Relaxed structures from a DFT study of these cases:
- Rh (Fm-3m)
- pseudomorphic Rh on bare MgO(100)

They can include metastable forms and reference structures, such as a clean host or a free molecule. Learned potentials proposed many of the starting structures, and made any amorphous part.

Whole layers (Mg3O3Rh), relaxed in PBEsol with the first 2 atoms held:
7
Lattice="2.9664 0 0 0 2.9664 0 0 0 26.2" pbc="T T F"
O 0 0 2
Mg 1.483 1.483 2.04
Mg 0 0 4.121
O 1.483 1.483 4.147
O 0 0 6.201
Mg 1.483 1.483 6.342
Rh 0 0 8.254

Whole layers (Mg3O3Rh), relaxed in rev-vdW-DF2 with the first 2 atoms held:
7
Lattice="2.9664 0 0 0 2.9664 0 0 0 26.2" pbc="T T F"
O 0 0 2
Mg 1.483 1.483 2.04
Mg 0 0 4.139
O 1.483 1.483 4.164
O 0 0 6.237
Mg 1.483 1.483 6.37
Rh 0 0 8.329

Whole layers (Mg3O3Rh, net moment 1.4 μB), relaxed in r2SCAN+rVV10 with the first 2 atoms held:
7
Lattice="2.9664 0 0 0 2.9664 0 0 0 26.2" pbc="T T F"
O 0 0 2
Mg 1.483 1.483 2.04
Mg 0 0 4.111
O 1.483 1.483 4.129
O 0 0 6.191
Mg 1.483 1.483 6.268
Rh 0 0 8.434

Whole layers (Mg3O3Rh2, net moment 3 μB), relaxed in r2SCAN+rVV10 with the first 2 atoms held:
8
Lattice="2.9664 0 0 0 2.9664 0 0 0 26.2" pbc="T T F"
O 0 0 2
Mg 1.483 1.483 2.04
Mg 0 0 4.112
O 1.483 1.483 4.128
O 0 0 6.192
Mg 1.483 1.483 6.262
Rh 0 0 8.494
Rh 1.483 1.483 10.014

Whole layers (Mg3O3Rh2, net moment 2.4 μB), relaxed in PBEsol with the first 2 atoms held:
8
Lattice="2.9664 0 0 0 2.9664 0 0 0 26.2" pbc="T T F"
O 0 0 2
Mg 1.483 1.483 2.04
Mg 0 0 4.124
O 1.483 1.483 4.142
O 0 0 6.216
Mg 1.483 1.483 6.303
Rh 0 0 8.489
Rh 1.483 1.483 9.974

Whole layers (Mg3O3Rh2, net moment 2.5 μB), relaxed in rev-vdW-DF2 with the first 2 atoms held:
8
Lattice="2.9664 0 0 0 2.9664 0 0 0 26.2" pbc="T T F"
O 0 0 2
Mg 1.483 1.483 2.04
Mg 0 0 4.142
O 1.483 1.483 4.159
O 0 0 6.25
Mg 1.483 1.483 6.331
Rh 0 0 8.573
Rh 1.483 1.483 10.107

Whole layers (Mg3O3Rh3, net moment 0.8 μB), relaxed in r2SCAN+rVV10 with the first 2 atoms held:
9
Lattice="2.9664 0 0 0 2.9664 0 0 0 26.2" pbc="T T F"
O 0 0 2
Mg 1.483 1.483 2.04
Mg 0 0 4.11
O 1.483 1.483 4.13
O 0 0 6.184
Mg 1.483 1.483 6.273
Rh 0 0 8.407
Rh 1.483 1.483 10.008
Rh 0 0 11.521

Whole layers (Mg3O3Rh3), relaxed in PBEsol with the first 2 atoms held:
9
Lattice="2.9664 0 0 0 2.9664 0 0 0 26.2" pbc="T T F"
O 0 0 2
Mg 1.483 1.483 2.04
Mg 0 0 4.123
O 1.483 1.483 4.145
O 0 0 6.209
Mg 1.483 1.483 6.32
Rh 0 0 8.378
Rh 1.483 1.483 9.998
Rh 0 0 11.498

Whole layers (Mg3O3Rh3), relaxed in rev-vdW-DF2 with the first 2 atoms held:
9
Lattice="2.9664 0 0 0 2.9664 0 0 0 26.2" pbc="T T F"
O 0 0 2
Mg 1.483 1.483 2.04
Mg 0 0 4.14
O 1.483 1.483 4.161
O 0 0 6.242
Mg 1.483 1.483 6.346
Rh 0 0 8.463
Rh 1.483 1.483 10.138
Rh 0 0 11.709
